Relaxed surfaces of TaFe2Ru9Ga2Al4 (C2/m)

Miller indices refer to the conventional cell with roughly a = 7.3 Å, b = 12.7 Å, c = 5.2 Å, beta = 89.9°. A slab's termination, or an adsorbate's site, needn't be the most stable one. Unless it was free, the lattice is the bulk crystal's, which may come from another functional.

A (110) slab (16 Al, 8 Fe, 8 Ga, 36 Ru and 4 Ta atoms), relaxed in r2SCAN:
72
Lattice="7.3427 0 0 -0.0094 10.4083 0 0 0 25.5695" pbc="T T F"
Ga 4.926 1.638 7.378
Ga 4.922 6.842 7.378
Ru 2.421 0.942 7.479
Al 2.386 3.547 7.467
Ru 4.916 4.247 7.486
Ru 2.416 6.146 7.479
Al 2.381 8.752 7.467
Ru 4.911 9.451 7.486
Ru 7.321 2.591 7.616
Fe -0.001 5.199 7.575
Ru 7.316 7.795 7.616
Fe -0.005 10.404 7.575
Ta 3.679 0.021 9.546
Ta 3.674 5.225 9.546
Ru 6.16 0.89 9.609
Al 1.251 1.743 9.634
Ru 3.679 2.616 9.592
Ru 1.181 4.346 9.611
Ru 6.155 6.094 9.609
Al 1.246 6.947 9.634
Ru 3.675 7.821 9.592
Ru 1.176 9.55 9.611
Al 6.101 3.488 9.653
Al 6.096 8.692 9.653
Fe 7.337 0.019 11.722
Al 4.903 1.767 11.728
Ru 0.011 2.617 11.723
Ga 2.468 3.496 11.708
Fe 7.333 5.223 11.722
Al 4.898 6.971 11.728
Ru 0.006 7.821 11.723
Ga 2.463 8.7 11.708
Ru 2.441 0.882 11.766
Ru 4.913 4.372 11.76
Ru 2.437 6.086 11.766
Ru 4.909 9.576 11.76
Fe 3.683 0.011 13.847
Ru 6.102 0.862 13.809
Ru 3.662 2.617 13.846
Al 6.113 3.467 13.842
Ru 1.232 4.353 13.804
Fe 3.678 5.215 13.847
Ru 6.098 6.067 13.809
Ru 3.658 7.821 13.846
Al 6.108 8.671 13.842
Ru 1.227 9.557 13.804
Ga 1.205 1.738 13.862
Ga 1.201 6.942 13.862
Al 4.915 1.746 15.917
Al 2.422 3.492 15.935
Al 4.91 6.95 15.917
Al 2.418 8.696 15.935
Ta 7.341 0.009 16.024
Ru 2.492 0.888 15.958
Ru 7.336 2.618 15.977
Ru 4.856 4.345 15.96
Ta 7.337 5.214 16.024
Ru 2.487 6.093 15.958
Ru 7.332 7.822 15.977
Ru 4.851 9.549 15.96
Fe 3.674 0.035 17.995
Ru 3.695 2.643 17.953
Fe 3.669 5.239 17.995
Ru 3.69 7.847 17.953
Ru 6.1 0.987 18.083
Al 1.287 1.687 18.102
Ru 1.252 4.293 18.09
Ru 6.095 6.192 18.083
Al 1.283 6.891 18.102
Ru 1.247 9.497 18.09
Ga 6.089 3.596 18.192
Ga 6.085 8.8 18.192

A (010) slab (16 Al, 8 Fe, 8 Ga, 36 Ru and 4 Ta atoms), relaxed in r2SCAN with the first 24 atoms held:
72
Lattice="7.3406 0 0 -0.0189 10.4083 0 0 0 25.5112" pbc="T T F"
Ta 0 0 11.702
Ru 4.85 0.873 11.702
Ga 2.422 1.718 11.702
Ru -0.005 2.602 11.702
Ga 4.909 3.486 11.702
Ru 2.481 4.331 11.702
Ta -0.009 5.204 11.702
Ru 4.84 6.077 11.702
Ga 2.412 6.922 11.702
Ru -0.014 7.806 11.702
Ga 4.9 8.69 11.702
Ru 2.472 9.535 11.702
Fe 3.67 0 13.828
Al 6.121 1.753 13.832
Ru 3.666 2.602 13.81
Al 1.21 3.452 13.832
Fe 3.661 5.204 13.828
Al 6.112 6.957 13.832
Ru 3.656 7.806 13.81
Al 1.201 8.656 13.832
Ru 1.24 0.85 13.864
Ru 6.091 4.355 13.864
Ru 1.23 6.054 13.864
Ru 6.082 9.559 13.864
Fe 0 0 7.536
Ru 4.902 0.858 7.505
Al 2.452 1.737 7.467
Al 4.879 3.467 7.467
Ru 2.429 4.346 7.505
Fe -0.009 5.204 7.536
Ru 4.892 6.062 7.505
Al 2.443 6.942 7.467
Al 4.869 8.671 7.467
Ru 2.42 9.55 7.505
Ru -0.005 2.602 7.558
Ru -0.014 7.806 7.558
Fe 3.67 0 9.531
Ru 1.234 0.879 9.548
Ru 6.097 4.325 9.548
Fe 3.661 5.204 9.531
Ru 1.224 6.084 9.548
Ru 6.088 9.529 9.548
Al 6.084 1.72 9.583
Ru 3.666 2.602 9.6
Al 1.247 3.484 9.583
Al 6.075 6.924 9.583
Ru 3.656 7.806 9.6
Al 1.237 8.688 9.583
Ru 4.899 0.851 15.926
Al 2.438 1.755 15.909
Ru -0.005 2.602 15.934
Al 4.893 3.449 15.909
Ru 2.432 4.353 15.926
Ru 4.89 6.055 15.926
Al 2.429 6.96 15.909
Ru -0.014 7.806 15.934
Al 4.883 8.653 15.909
Ru 2.422 9.557 15.926
Fe 0 0 15.962
Fe -0.009 5.204 15.962
Ta 3.67 0 18.001
Ru 1.199 0.916 17.999
Ru 3.666 2.602 17.987
Ru 6.132 4.288 17.999
Ta 3.661 5.204 18.001
Ru 1.189 6.12 17.999
Ru 3.656 7.806 17.987
Ru 6.123 9.492 17.999
Ga 6.075 1.678 18.157
Ga 1.256 3.527 18.157
Ga 6.065 6.882 18.157
Ga 1.247 8.731 18.157

A (001) slab (16 Al, 8 Fe, 8 Ga, 36 Ru and 4 Ta atoms), relaxed in r2SCAN:
72
Lattice="7.3406 0 0 0 12.7191 0 0 0 25.3083" pbc="T T F"
Ru 0.016 0 7.627
Ru 0.005 4.265 7.874
Ru 0.005 8.454 7.874
Ga 5.879 6.36 8.189
Al 5.995 2.061 8.329
Al 5.995 10.659 8.329
Ga 2.495 0 8.389
Al 2.569 4.218 8.382
Al 2.569 8.501 8.382
Ru 1.178 2.19 9.129
Ru 1.1 6.36 9.057
Ru 1.178 10.529 9.129
Ru 4.854 0 9.23
Ru 4.975 4.204 9.2
Ru 4.975 8.515 9.2
Fe 3.62 2.127 9.917
Ta 3.631 6.36 9.94
Fe 3.62 10.592 9.917
Ta 0.027 0 10.088
Fe 0.031 4.226 10.242
Fe 0.031 8.493 10.242
Ru 6.081 2.146 10.943
Ru 2.463 4.204 10.941
Ru 6.137 6.36 10.92
Ru 2.463 8.515 10.941
Ru 6.081 10.574 10.943
Ru 2.488 0 10.982
Ga 1.234 6.36 11.708
Ga 4.94 0 11.799
Al 1.197 2.133 11.768
Al 4.904 4.247 11.785
Al 4.904 8.472 11.785
Al 1.197 10.586 11.768
Ru 3.663 2.107 12.562
Ru 3.657 6.36 12.578
Ru 3.663 10.612 12.562
Ru 0.023 0 12.732
Ru 0.017 4.253 12.749
Ru 0.017 8.466 12.749
Al 6.116 2.112 13.525
Al 2.483 4.227 13.542
Ga 6.08 6.36 13.512
Al 2.483 8.493 13.542
Al 6.116 10.607 13.525
Ga 2.446 0 13.602
Ru 1.192 6.36 14.328
Ru 4.883 0 14.39
Ru 1.217 2.156 14.37
Ru 4.94 4.214 14.367
Ru 4.94 8.505 14.367
Ru 1.217 10.564 14.37
Fe 3.649 2.134 15.068
Fe 3.649 10.585 15.068
Ta 3.653 6.36 15.223
Ta 0.049 0 15.37
Fe 0.06 4.233 15.393
Fe 0.06 8.486 15.393
Ru 6.045 2.156 16.11
Ru 6.166 6.36 16.08
Ru 6.045 10.563 16.11
Ru 2.501 4.169 16.181
Ru 2.501 8.55 16.181
Ru 2.579 0 16.253
Al 1.111 2.141 16.928
Ga 1.184 6.36 16.922
Al 1.111 10.578 16.928
Al 5.025 4.299 16.981
Al 5.025 8.42 16.981
Ga 5.141 0 17.122
Ru 3.675 2.095 17.437
Ru 3.675 10.624 17.437
Ru 3.663 6.36 17.683

A (100) slab (24 Al, 12 Fe, 12 Ga, 54 Ru and 6 Ta atoms), relaxed in r2SCAN:
108
Lattice="10.4083 0 0 0 12.7191 0 0 0 27.2188" pbc="T T F"
Ga 1.661 0 7.515
Ga 6.866 0 7.515
Ru 4.232 0 7.588
Ru 9.436 0 7.588
Ru 0.931 2.137 8.739
Ru 6.135 2.137 8.739
Ru 0.931 10.582 8.739
Ru 6.135 10.582 8.739
Al 3.523 2.153 8.757
Al 8.727 2.153 8.757
Al 3.523 10.566 8.757
Al 8.727 10.566 8.757
Ta 0.013 0 9.912
Ta 5.217 0 9.912
Ru 2.621 0 9.985
Ru 7.825 0 9.985
Fe 0.008 4.184 9.994
Ru 2.636 4.186 10.046
Fe 5.212 4.184 9.994
Ru 7.84 4.186 10.046
Fe 0.008 8.535 9.994
Ru 2.636 8.533 10.046
Fe 5.212 8.535 9.994
Ru 7.84 8.533 10.046
Ga 1.588 6.36 10.991
Ru 4.196 6.36 11.046
Ga 6.792 6.36 10.991
Ru 9.4 6.36 11.046
Al 1.733 2.099 11.177
Al 6.937 2.099 11.177
Ru 4.338 2.158 11.208
Ru 9.542 2.158 11.208
Al 1.733 10.62 11.177
Ru 4.338 10.561 11.208
Al 6.937 10.62 11.177
Ru 9.542 10.561 11.208
Ru 0.876 0 12.432
Ga 3.493 0 12.385
Ru 6.08 0 12.432
Ga 8.697 0 12.385
Ru 0.879 4.229 12.355
Al 3.483 4.23 12.429
Ru 6.083 4.229 12.355
Al 8.688 4.23 12.429
Ru 0.879 8.49 12.355
Al 3.483 8.489 12.429
Ru 6.083 8.49 12.355
Al 8.688 8.489 12.429
Fe 0.007 2.138 13.609
Ru 2.609 2.118 13.609
Fe 5.211 2.138 13.609
Ru 7.813 2.118 13.609
Ta 0.007 6.36 13.609
Ru 2.609 6.36 13.609
Ta 5.211 6.36 13.609
Ru 7.813 6.36 13.609
Fe 0.007 10.581 13.609
Ru 2.609 10.601 13.609
Fe 5.211 10.581 13.609
Ru 7.813 10.601 13.609
Ga 1.725 0 14.833
Ru 4.342 0 14.787
Ga 6.929 0 14.833
Ru 9.546 0 14.787
Al 1.734 4.23 14.79
Al 6.938 4.23 14.79
Al 1.734 8.489 14.79
Al 6.938 8.489 14.79
Ru 4.338 4.229 14.864
Ru 9.543 4.229 14.864
Ru 4.338 8.49 14.864
Ru 9.543 8.49 14.864
Al 3.484 2.099 16.042
Al 8.688 2.099 16.042
Ru 0.879 2.158 16.011
Ru 6.083 2.158 16.011
Ru 0.879 10.561 16.011
Al 3.484 10.62 16.042
Ru 6.083 10.561 16.011
Al 8.688 10.62 16.042
Ru 1.022 6.36 16.173
Ga 3.63 6.36 16.228
Ru 6.226 6.36 16.173
Ga 8.834 6.36 16.228
Ru 2.597 0 17.234
Ru 7.801 0 17.234
Fe 0.005 4.184 17.225
Ru 2.582 4.186 17.173
Fe 5.209 4.184 17.225
Ru 7.786 4.186 17.173
Fe 0.005 8.535 17.225
Ru 2.582 8.533 17.173
Fe 5.209 8.535 17.225
Ru 7.786 8.533 17.173
Ta 0.001 0 17.307
Ta 5.205 0 17.307
Ru 4.287 2.137 18.48
Ru 9.491 2.137 18.48
Al 1.695 2.153 18.462
Al 6.899 2.153 18.462
Al 1.695 10.566 18.462
Ru 4.287 10.582 18.48
Al 6.899 10.566 18.462
Ru 9.491 10.582 18.48
Ru 0.985 0 19.631
Ru 6.19 0 19.631
Ga 3.556 0 19.704
Ga 8.76 0 19.704
